Relaxed surfaces of WP (Pnma)

Miller indices refer to the conventional cell with roughly a = 5.7 Å, b = 3.2 Å, c = 6.2 Å. A slab's termination, or an adsorbate's site, needn't be the most stable one. Unless it was free, the lattice is the bulk crystal's, which may come from another functional.

A (101) slab (8 P and 8 W atoms), relaxed in RPBE:
16
Lattice="3.2833 0 0 0 8.5308 0 0 0 22.2361" pbc="T T F"
P 0.821 7.477 7.427
P 0.821 2.648 7.873
W 2.462 0.64 8.194
W 0.821 5.1 8.341
W 2.462 3.313 9.655
W 0.821 7.728 9.904
P 2.462 5.768 9.979
P 2.462 0.917 10.616
P 0.821 3.004 11.621
W 2.462 4.723 12.332
P 0.821 6.683 12.257
W 0.821 0.607 12.581
W 2.462 7.351 13.895
W 0.821 3.281 14.042
P 2.462 1.272 14.363
P 2.462 4.974 14.81

A (101) slab with H added as an adsorbate (1 H, 16 P and 16 W atoms), relaxed in RPBE with the first 16 atoms held:
33
Lattice="6.5666 0 0 0 8.5308 0 0 0 22.2361" pbc="T T F"
P 0.821 7.477 6.177
P 4.104 7.477 6.177
P 0.821 2.648 6.623
P 4.104 2.648 6.623
W 2.462 0.64 6.944
W 5.746 0.64 6.944
W 0.821 5.1 7.091
W 4.104 5.1 7.091
W 2.462 3.313 8.405
W 5.746 3.313 8.405
P 2.462 5.768 8.729
P 5.746 5.768 8.729
W 0.821 7.728 8.654
W 4.104 7.728 8.654
P 2.462 0.917 9.366
P 5.746 0.917 9.366
P 0.821 3.02 10.368
P 4.104 3.002 10.369
P 0.821 6.688 10.976
P 4.104 6.672 11.013
W 2.463 4.729 11.087
W 5.746 4.729 11.087
W 0.821 0.616 11.289
W 4.104 0.578 11.342
W 2.414 7.33 12.69
W 5.795 7.33 12.69
W 4.104 3.249 12.786
W 0.821 3.255 12.794
P 2.456 1.252 13.102
P 5.752 1.252 13.102
P 2.477 4.925 13.567
P 5.732 4.925 13.567
H 0.821 7.25 13.769

A (101) slab with H added as an adsorbate (1 H, 16 P and 16 W atoms), relaxed in RPBE with the first 16 atoms held:
33
Lattice="6.5666 0 0 0 8.5308 0 0 0 22.2361" pbc="T T F"
P 0.821 7.477 6.177
P 4.104 7.477 6.177
P 0.821 2.648 6.623
P 4.104 2.648 6.623
W 2.462 0.64 6.944
W 5.746 0.64 6.944
W 0.821 5.1 7.091
W 4.104 5.1 7.091
W 2.462 3.313 8.405
W 5.746 3.313 8.405
P 2.462 5.768 8.729
P 5.746 5.768 8.729
W 0.821 7.728 8.654
W 4.104 7.728 8.654
P 2.462 0.917 9.366
P 5.746 0.917 9.366
P 0.818 3.006 10.367
P 4.107 3.006 10.367
P 0.812 6.674 11.015
P 4.113 6.674 11.015
W 2.462 4.737 11.075
W 5.746 4.722 11.084
W 0.804 0.593 11.326
W 4.121 0.593 11.326
W 2.462 7.34 12.707
W 5.746 7.339 12.66
W 0.798 3.267 12.785
W 4.127 3.267 12.785
P 2.462 1.299 13.019
P 5.746 1.262 13.126
P 2.462 4.917 13.542
P 5.746 4.97 13.567
H 2.462 7.539 14.439
